Relaxed surfaces of FeIr2 (Immm)

Miller indices refer to the conventional cell with roughly a = 2.7 Å, b = 3.7 Å, c = 7.9 Å. A slab's termination, or an adsorbate's site, needn't be the most stable one. Unless it was free, the lattice is the bulk crystal's, which may come from another functional.

A (110) slab (5 Fe and 10 Ir atoms, net moment 14.3 μB), relaxed in r2SCAN:
15
Lattice="4.6124 0 0 -2.3062 4.0292 0 0 0 23.0786" pbc="T T F"
Fe 0.008 0 7.108
Ir 2.309 1.315 7.219
Ir 0.003 2.714 7.219
Ir 0.706 1.318 9.337
Ir 3.012 2.711 9.337
Fe 3.037 0 9.353
Fe 1.448 0 11.539
Ir 3.754 1.348 11.539
Ir 1.448 2.682 11.539
Fe 4.47 0 13.725
Ir 2.189 1.318 13.742
Ir -0.117 2.711 13.742
Ir 0.586 1.315 15.859
Ir 2.893 2.714 15.859
Fe 2.887 0 15.971

A (110) slab with Ir6 beyond the crystal's formula (8 Fe and 22 Ir atoms, net moment 24.7 μB), relaxed in r2SCAN:
30
Lattice="4.6124 0 0 0 8.0584 0 0 0 23.0786" pbc="T T F"
Fe 2.289 4.029 7.128
Ir 4.57 0 7.196
Ir 2.269 1.335 7.203
Ir 4.587 2.727 7.208
Ir 4.587 5.332 7.208
Ir 2.269 6.724 7.203
Fe 3.032 0 9.346
Ir 0.724 1.343 9.339
Ir 3.009 2.718 9.349
Fe 0.724 4.029 9.332
Ir 3.009 5.341 9.349
Ir 0.724 6.715 9.339
Fe 1.448 0 11.539
Ir 3.754 1.343 11.539
Ir 1.448 2.671 11.539
Fe 3.754 4.029 11.539
Ir 1.448 5.388 11.539
Ir 3.754 6.716 11.539
Fe 4.476 0 13.733
Ir 2.171 1.343 13.739
Ir 4.499 2.718 13.729
Fe 2.171 4.029 13.747
Ir 4.499 5.341 13.729
Ir 2.171 6.715 13.739
Ir 2.938 0 15.882
Ir 0.626 1.335 15.876
Ir 2.92 2.727 15.87
Ir 2.92 5.332 15.87
Ir 0.626 6.724 15.876
Fe 0.607 4.029 15.951

A (110) slab with Ir6 beyond the crystal's formula (3 Fe and 12 Ir atoms, net moment 10.1 μB), relaxed in r2SCAN:
15
Lattice="4.6124 0 0 -2.3062 4.0292 0 0 0 23.0786" pbc="T T F"
Ir 4.581 0 7.203
Ir 2.272 1.328 7.193
Ir -0.034 2.701 7.193
Fe 3.026 0 9.329
Ir 0.725 1.33 9.352
Ir 3.032 2.7 9.352
Fe 1.448 0 11.539
Ir 3.754 1.356 11.539
Ir 1.448 2.673 11.539
Ir 2.17 1.33 13.726
Ir -0.136 2.7 13.726
Fe 4.482 0 13.75
Ir 2.926 0 15.876
Ir 0.623 1.328 15.885
Ir 2.929 2.701 15.885

A (110) slab with Fe3 beyond the crystal's formula (12 Fe and 18 Ir atoms, net moment 37.2 μB), relaxed in r2SCAN:
30
Lattice="4.6425 0 0 -0.0601 8.0061 0 0 0 23.0786" pbc="T T F"
Fe 0.04 0.029 7.138
Ir 2.312 1.323 7.217
Ir 0.024 2.626 7.22
Fe 2.316 3.953 7.151
Fe -0.015 5.343 7.174
Ir 2.381 6.593 7.232
Ir 3.165 0.033 9.34
Ir 3.098 2.74 9.313
Ir 0.774 4.077 9.314
Ir 0.743 6.729 9.326
Fe 0.801 1.39 9.373
Fe 3.073 5.378 9.392
Ir 1.594 0.084 11.533
Ir 3.902 1.407 11.546
Fe 1.571 2.747 11.537
Ir 3.882 4.082 11.54
Ir 1.553 5.414 11.539
Fe 3.864 6.75 11.542
Fe 0.052 0.101 13.706
Ir 2.331 1.457 13.738
Fe 2.363 4.119 13.686
Ir 0.05 2.767 13.753
Ir 0.019 5.419 13.765
Ir 2.337 6.756 13.766
Ir 3.055 2.903 15.846
Ir 3.184 0.167 15.861
Fe 0.813 1.462 15.941
Fe 0.808 4.153 15.905
Fe 3.119 5.544 15.928
Ir 0.769 6.87 15.858

A (110) slab (4 Fe and 8 Ir atoms, net moment 11.7 μB), relaxed in r2SCAN:
12
Lattice="4.6124 0 0 -2.3062 4.0292 0 0 0 20.889" pbc="T T F"
Fe 4.609 0 7.124
Ir 2.304 1.315 7.219
Ir -0.003 2.714 7.219
Fe 3.037 0 9.343
Ir 0.702 1.324 9.34
Ir 3.008 2.705 9.34
Fe 1.441 0 11.546
Ir 3.776 1.324 11.549
Ir 1.47 2.705 11.549
Ir 2.174 1.315 13.67
Ir -0.132 2.714 13.67
Fe 4.481 0 13.765

A (110) slab with H added as an adsorbate (12 Fe, 1 H and 24 Ir atoms, net moment 35.7 μB), relaxed in r2SCAN with the first 18 atoms held:
37
Lattice="-6.9186 4.0292 0 -6.9186 -4.0292 0 0 0 20.889" pbc="T T F"
Fe -9.229 0 5.874
Fe -4.616 0 5.874
Fe -0.004 0 5.874
Ir -11.534 -1.315 5.969
Ir -6.921 -1.315 5.969
Ir -2.309 -1.315 5.969
Ir -11.534 1.315 5.969
Ir -6.921 1.315 5.969
Ir -2.309 1.315 5.969
Ir -6.217 -2.705 8.09
Ir -8.523 -1.324 8.09
Ir -3.911 -1.324 8.09
Fe -10.8 0 8.093
Fe -6.188 0 8.093
Fe -1.575 0 8.093
Ir -8.523 1.324 8.09
Ir -3.911 1.324 8.09
Ir -6.217 2.705 8.09
Ir -7.742 -2.701 10.3
Ir -10.059 -1.319 10.298
Ir -5.441 -1.336 10.289
Fe -12.388 0.003 10.304
Fe -7.773 -0.003 10.291
Fe -3.172 -0.001 10.293
Ir -10.061 1.333 10.299
Ir -5.442 1.332 10.309
Ir -7.765 2.707 10.299
Ir -7.069 -1.3 12.416
Ir -2.415 -1.295 12.418
Ir -7.052 1.314 12.414
Ir -2.428 1.318 12.419
Ir -4.742 2.687 12.414
Ir -4.747 -2.706 12.494
Fe -9.357 0.012 12.508
Fe -4.743 -0.007 12.507
Fe -0.121 0.003 12.513
H -11.701 1.094 14.076

A (110) slab with H added as an adsorbate (12 Fe, 1 H and 24 Ir atoms, net moment 35.9 μB), relaxed in r2SCAN with the first 18 atoms held:
37
Lattice="-6.9186 4.0292 0 -6.9186 -4.0292 0 0 0 20.889" pbc="T T F"
Fe -9.229 0 5.874
Fe -4.616 0 5.874
Fe -0.004 0 5.874
Ir -11.534 -1.315 5.969
Ir -6.921 -1.315 5.969
Ir -2.309 -1.315 5.969
Ir -11.534 1.315 5.969
Ir -6.921 1.315 5.969
Ir -2.309 1.315 5.969
Ir -6.217 -2.705 8.09
Ir -8.523 -1.324 8.09
Ir -3.911 -1.324 8.09
Fe -10.8 0 8.093
Fe -6.188 0 8.093
Fe -1.575 0 8.093
Ir -8.523 1.324 8.09
Ir -3.911 1.324 8.09
Ir -6.217 2.705 8.09
Ir -7.749 -2.704 10.295
Ir -10.056 -1.327 10.3
Ir -5.437 -1.331 10.304
Fe -12.383 0 10.316
Fe -7.773 0 10.287
Fe -3.165 0 10.291
Ir -10.056 1.327 10.3
Ir -5.437 1.331 10.304
Ir -7.749 2.704 10.295
Ir -4.746 -2.69 12.45
Ir -7.058 -1.311 12.416
Ir -2.418 -1.304 12.415
Ir -7.058 1.311 12.416
Ir -2.418 1.304 12.415
Ir -4.746 2.69 12.45
Fe -9.331 0 12.498
Fe -4.739 0 12.499
Fe -0.132 0 12.509
H -11.41 0 13.644

A (110) slab with H added as an adsorbate (12 Fe, 1 H and 24 Ir atoms, net moment 35.5 μB), relaxed in r2SCAN with the first 18 atoms held:
37
Lattice="-6.9186 4.0292 0 -6.9186 -4.0292 0 0 0 20.889" pbc="T T F"
Fe -9.229 0 5.874
Fe -4.616 0 5.874
Fe -0.004 0 5.874
Ir -11.534 -1.315 5.969
Ir -6.921 -1.315 5.969
Ir -2.309 -1.315 5.969
Ir -11.534 1.315 5.969
Ir -6.921 1.315 5.969
Ir -2.309 1.315 5.969
Ir -6.217 -2.705 8.09
Ir -8.523 -1.324 8.09
Ir -3.911 -1.324 8.09
Fe -10.8 0 8.093
Fe -6.188 0 8.093
Fe -1.575 0 8.093
Ir -8.523 1.324 8.09
Ir -3.911 1.324 8.09
Ir -6.217 2.705 8.09
Ir -7.751 -2.697 10.297
Ir -10.056 -1.325 10.296
Ir -5.446 -1.33 10.309
Fe -12.388 0.007 10.301
Fe -7.78 0 10.29
Fe -3.168 -0.001 10.295
Ir -10.064 1.332 10.289
Ir -5.447 1.327 10.294
Ir -7.751 2.708 10.301
Ir -2.423 -1.314 12.421
Ir -7.042 1.325 12.417
Ir -2.45 1.305 12.415
Ir -4.733 2.697 12.416
Ir -4.708 -2.725 12.454
Ir -7.064 -1.282 12.451
Fe -9.35 -0.007 12.503
Fe -4.733 0.005 12.505
Fe -0.139 -0.022 12.504
H -6.14 -2.441 13.507

A (110) slab with O added as an adsorbate (12 Fe, 24 Ir and 1 O atoms, net moment 34.9 μB), relaxed in r2SCAN with the first 18 atoms held:
37
Lattice="-6.9186 4.0292 0 -6.9186 -4.0292 0 0 0 20.889" pbc="T T F"
Fe -9.229 0 5.874
Fe -4.616 0 5.874
Fe -0.004 0 5.874
Ir -11.534 -1.315 5.969
Ir -6.921 -1.315 5.969
Ir -2.309 -1.315 5.969
Ir -11.534 1.315 5.969
Ir -6.921 1.315 5.969
Ir -2.309 1.315 5.969
Ir -6.217 -2.705 8.09
Ir -8.523 -1.324 8.09
Ir -3.911 -1.324 8.09
Fe -10.8 0 8.093
Fe -6.188 0 8.093
Fe -1.575 0 8.093
Ir -8.523 1.324 8.09
Ir -3.911 1.324 8.09
Ir -6.217 2.705 8.09
Ir -7.752 -2.707 10.301
Ir -10.068 -1.318 10.298
Ir -5.441 -1.34 10.309
Fe -12.39 0.001 10.311
Fe -7.771 0 10.271
Fe -3.169 0.001 10.273
Ir -10.068 1.318 10.299
Ir -5.442 1.341 10.309
Ir -7.752 2.708 10.3
Ir -7.083 -1.297 12.397
Ir -2.45 -1.303 12.407
Ir -7.084 1.297 12.397
Ir -2.45 1.306 12.408
Ir -4.715 -2.646 12.492
Fe -9.31 -0.001 12.475
Fe -4.758 0.001 12.494
Fe -0.16 0.001 12.545
Ir -4.715 2.648 12.49
O -12.45 0 13.688

A (110) slab with O added as an adsorbate (12 Fe, 24 Ir and 1 O atoms, net moment 35.6 μB), relaxed in r2SCAN with the first 18 atoms held:
37
Lattice="-6.9186 4.0292 0 -6.9186 -4.0292 0 0 0 20.889" pbc="T T F"
Fe -9.229 0 5.874
Fe -4.616 0 5.874
Fe -0.004 0 5.874
Ir -11.534 -1.315 5.969
Ir -6.921 -1.315 5.969
Ir -2.309 -1.315 5.969
Ir -11.534 1.315 5.969
Ir -6.921 1.315 5.969
Ir -2.309 1.315 5.969
Ir -6.217 -2.705 8.09
Ir -8.523 -1.324 8.09
Ir -3.911 -1.324 8.09
Fe -10.8 0 8.093
Fe -6.188 0 8.093
Fe -1.575 0 8.093
Ir -8.523 1.324 8.09
Ir -3.911 1.324 8.09
Ir -6.217 2.705 8.09
Ir -7.753 -2.71 10.314
Ir -10.045 -1.339 10.288
Ir -5.441 -1.331 10.29
Fe -12.383 0 10.293
Fe -7.768 0 10.272
Fe -3.158 0 10.315
Ir -10.045 1.339 10.288
Ir -5.441 1.331 10.29
Ir -7.753 2.71 10.314
Ir -4.729 -2.712 12.408
Ir -7.001 -1.281 12.407
Ir -7.001 1.281 12.407
Ir -4.729 2.712 12.408
Ir -2.446 -1.397 12.499
Fe -9.345 0 12.461
Fe -4.752 0 12.5
Ir -2.446 1.397 12.499
Fe -0.058 0 12.587
O -1.625 0 13.696

A (013) slab (5 Fe and 10 Ir atoms, net moment 15.1 μB), relaxed in r2SCAN:
15
Lattice="2.7016 0 0 1.3508 6.905 0 0 0 23.0589" pbc="T T F"
Ir 2.701 1.518 7.234
Ir 1.351 3.749 7.197
Fe 2.702 6.08 7.2
Ir 2.702 4.54 9.334
Ir 1.351 6.829 9.314
Fe 1.351 2.215 9.356
Ir 1.351 0.62 11.533
Ir 2.702 2.953 11.525
Fe 1.351 5.239 11.529
Fe 2.702 1.357 13.703
Ir 1.351 3.649 13.745
Ir 2.701 5.938 13.725
Ir 1.351 2.055 15.824
Fe 2.702 4.397 15.859
Ir 1.351 6.729 15.862

A (015) slab (14 Fe and 28 Ir atoms, net moment 44.5 μB), relaxed in r2SCAN:
42
Lattice="2.7016 0 0 0 20.355 0 0 0 24.6801" pbc="T T F"
Fe 0 20.269 7.306
Ir 1.351 18.073 7.689
Ir 0 7.775 7.784
Ir 0 15.9 8.199
Ir 1.351 5.657 8.259
Fe 0 3.422 8.701
Fe 1.351 13.645 8.669
Ir 1.351 1.238 9.038
Ir 0 11.408 9.171
Ir 1.351 9.202 9.474
Ir 0 19.302 9.627
Fe 1.351 17.051 10.127
Fe 0 6.813 10.168
Ir 1.351 4.57 10.645
Ir 0 14.818 10.574
Ir 0 2.335 11.126
Ir 1.351 12.591 11.094
Fe 1.351 0.113 11.574
Fe 0 10.32 11.567
Ir 1.351 8.075 12.025
Ir 0 18.241 12.097
Ir 1.351 15.967 12.584
Ir 0 5.778 12.655
Fe 1.351 3.533 13.113
Fe 0 13.74 13.106
Ir 0 1.262 13.586
Ir 1.351 11.518 13.554
Ir 0 9.283 14.035
Ir 1.351 19.39 14.106
Fe 1.351 7.04 14.512
Fe 0 17.158 14.553
Ir 1.351 14.906 15.053
Ir 0 4.651 15.206
Ir 1.351 2.445 15.509
Ir 0 12.615 15.642
Fe 0 0.208 16.011
Fe 1.351 10.431 15.979
Ir 0 8.197 16.421
Ir 1.351 18.308 16.482
Ir 1.351 6.078 16.897
Ir 0 16.135 16.991
Fe 1.351 13.94 17.374

A (001) slab (8 Fe and 16 Ir atoms, net moment 23.6 μB), relaxed in r2SCAN:
24
Lattice="2.7016 0 0 0 7.4768 0 0 0 30.4369" pbc="T T F"
Fe 0 0 7.364
Ir 1.351 1.849 8.543
Ir 1.351 5.628 8.543
Ir 0 3.738 9.762
Ir 0 0 9.887
Fe 1.351 1.871 11.208
Fe 1.351 5.606 11.208
Ir 0 0 12.55
Ir 0 3.738 12.482
Ir 1.351 1.878 13.881
Ir 1.351 5.599 13.881
Fe 0 0 15.223
Fe 0 3.738 15.214
Ir 1.351 1.86 16.556
Ir 1.351 5.617 16.556
Ir 0 3.738 17.887
Ir 0 0 17.955
Fe 1.351 1.868 19.229
Fe 1.351 5.609 19.229
Ir 0 3.738 20.55
Ir 0 0 20.674
Ir 1.351 1.889 21.894
Ir 1.351 5.587 21.894
Fe 0 3.738 23.073
